Relaxed structures: Fm-3m Ag(100) on Fm-3m TaN(100)

9 cells of Ag(100) on 8 of TaN(100), with [01-1] along [001]; the film is strained by +1.3% and +1.3% in the plane and −1.9% along its normal. The learned potential PET-MAD placed the film on the substrate, for up to three pairs of terminations. DFT then relaxed up to 6 Å on each side of the interface, with the rest of the substrate held and the rest of the film rigid, and the same atoms of each slab alone.

The strained slab of Fm-3m Ag(100) alone (Ag54), relaxed in r2SCAN+rVV10:
54
Lattice="6.2063 6.2063 0 -6.2063 6.2063 0 0 0 23.04" pbc="T T F"
Ag -0.787 0.904 6.532
Ag -2.856 2.973 6.532
Ag 1.281 2.973 6.532
Ag -4.925 5.042 6.532
Ag -0.787 5.042 6.532
Ag 3.35 5.042 6.532
Ag -2.856 7.111 6.532
Ag 1.281 7.111 6.532
Ag -0.787 9.18 6.532
Ag -0.787 2.973 8.486
Ag -2.856 5.042 8.486
Ag 1.282 5.042 8.486
Ag -4.925 7.11 8.486
Ag -0.787 7.11 8.486
Ag 3.351 7.11 8.486
Ag -2.856 9.179 8.486
Ag 1.282 9.179 8.486
Ag -0.787 11.248 8.486
Ag -0.786 0.904 10.492
Ag -2.855 2.973 10.492
Ag 1.282 2.973 10.492
Ag -4.924 5.041 10.492
Ag -0.786 5.041 10.492
Ag 3.351 5.041 10.492
Ag -2.855 7.11 10.492
Ag 1.282 7.11 10.492
Ag -0.786 9.179 10.492
Ag -0.785 2.972 12.522
Ag -2.854 5.041 12.522
Ag 1.283 5.041 12.522
Ag -4.923 7.11 12.522
Ag -0.785 7.11 12.522
Ag 3.352 7.11 12.522
Ag -2.854 9.179 12.522
Ag 1.283 9.179 12.522
Ag -0.785 11.247 12.522
Ag -0.789 0.902 14.535
Ag -2.858 2.971 14.535
Ag 1.28 2.971 14.535
Ag -4.927 5.039 14.535
Ag -0.789 5.039 14.535
Ag 3.348 5.039 14.535
Ag -2.858 7.108 14.535
Ag 1.28 7.108 14.535
Ag -0.789 9.177 14.535
Ag -0.79 2.972 16.501
Ag -2.859 5.041 16.501
Ag 1.279 5.041 16.501
Ag -4.928 7.11 16.501
Ag -0.79 7.11 16.501
Ag 3.348 7.11 16.501
Ag -2.859 9.179 16.501
Ag 1.279 9.179 16.501
Ag -0.79 11.247 16.501
